Relaxed crystal structures

La2RhBi4 (P-4m2), relaxed in r2SCAN+rVV10:
{"group": "P-4m2", "cell": {"a": 4.631, "c": 9.824}, "sites": [["La", "2g", 0, 0.5, 0.229], ["Rh", "1a", 0, 0, 0], ["Bi", "1c", 0.5, 0.5, 0.5], ["Bi", "1d", 0, 0, 0.5], ["Bi", "2g", 0, 0.5, 0.8638]]}

Ba4RhBi (R-3m), relaxed in r2SCAN+rVV10:
{"group": "R-3m", "cell": {"a": 5.61, "c": 27.596}, "sites": [["Bi", "3a", 0, 0, 0], ["Rh", "3b", 0, 0, 0.5], ["Ba", "6c", 0, 0, 0.3888], ["Ba", "6c", 0, 0, 0.132]]}

Ba2Bi (R-3m), no spin, relaxed in r2SCAN+rVV10:
{"group": "R-3m", "cell": {"a": 5.072, "c": 24.894}, "sites": [["Bi", "3a", 0, 0, 0], ["Ba", "6c", 0, 0, 0.2587]]}

Ba2La2Bi3 (R-3m), relaxed in r2SCAN+rVV10:
{"group": "R-3m", "cell": {"a": 4.809, "c": 47.994}, "sites": [["Bi", "3a", 0, 0, 0], ["La", "6c", 0, 0, 0.3721], ["Bi", "6c", 0, 0, 0.2556], ["Ba", "6c", 0, 0, 0.1186]]}

Ba6RhBi2 (P-62m), relaxed in r2SCAN+rVV10:
{"group": "P-62m", "cell": {"a": 9.14, "c": 4.911}, "sites": [["Ba", "3f", 0.2338, 0, 0], ["Ba", "3g", 0.5853, 0, 0.5], ["Rh", "1b", 0, 0, 0.5], ["Bi", "2c", "1/3", "2/3", 0]]}

La4Bi3Te (Pm-3m), relaxed in r2SCAN:
{"group": "Pm-3m", "cell": {"a": 6.619}, "sites": [["Te", "1a", 0, 0, 0], ["Bi", "3c", 0, 0.5, 0.5], ["La", "1b", 0.5, 0.5, 0.5], ["La", "3d", 0.5, 0, 0]]}

Ba8RhBi (R-3), relaxed in r2SCAN:
{"group": "R-3", "cell": {"a": 10.114, "c": 18.841}, "sites": [["Rh", "3a", 0, 0, 0], ["Bi", "3b", 0, 0, 0.5], ["Ba", "6c", 0, 0, 0.3085], ["Ba", "18f", 0.1838, 0.2749, 0.0974]]}

BaLa3Bi4 (Pm-3m), relaxed in r2SCAN:
{"group": "Pm-3m", "cell": {"a": 6.765}, "sites": [["Ba", "1a", 0, 0, 0], ["La", "3c", 0, 0.5, 0.5], ["Bi", "1b", 0.5, 0.5, 0.5], ["Bi", "3d", 0.5, 0, 0]]}

BaLa7Bi8 (Fm-3m), relaxed in r2SCAN+rVV10:
{"group": "Fm-3m", "cell": {"a": 13.36}, "sites": [["Ba", "4a", 0, 0, 0], ["La", "4b", 0.5, 0.5, 0.5], ["La", "24d", 0, 0.25, 0.25], ["Bi", "24e", 0.2561, 0, 0], ["Bi", "8c", 0.25, 0.25, 0.25]]}

BaLa7Bi8 (Pmmm), relaxed in r2SCAN+rVV10:
{"group": "Pmmm", "cell": {"a": 4.716, "b": 9.46, "c": 13.367}, "sites": [["Ba", "1a", 0, 0, 0], ["La", "1e", 0, 0.5, 0], ["La", "4v", 0.5, 0.2501, 0.2504], ["La", "1c", 0, 0, 0.5], ["La", "1g", 0, 0.5, 0.5], ["Bi", "2o", 0.5, 0.2643, 0], ["Bi", "2q", 0, 0, 0.2572], ["Bi", "2r", 0, 0.5, 0.2514], ["Bi", "2p", 0.5, 0.2511, 0.5]]}

BaLa7Bi8 (R-3m), relaxed in r2SCAN+rVV10:
{"group": "R-3m", "cell": {"a": 4.704, "c": 93.502}, "sites": [["Ba", "3a", 0, 0, 0], ["La", "3b", 0, 0, 0.5], ["La", "6c", 0, 0, 0.3773], ["La", "6c", 0, 0, 0.2483], ["La", "6c", 0, 0, 0.1259], ["Bi", "6c", 0, 0, 0.3091], ["Bi", "6c", 0, 0, 0.0649], ["Bi", "6c", 0, 0, 0.4389], ["Bi", "6c", 0, 0, 0.187]]}
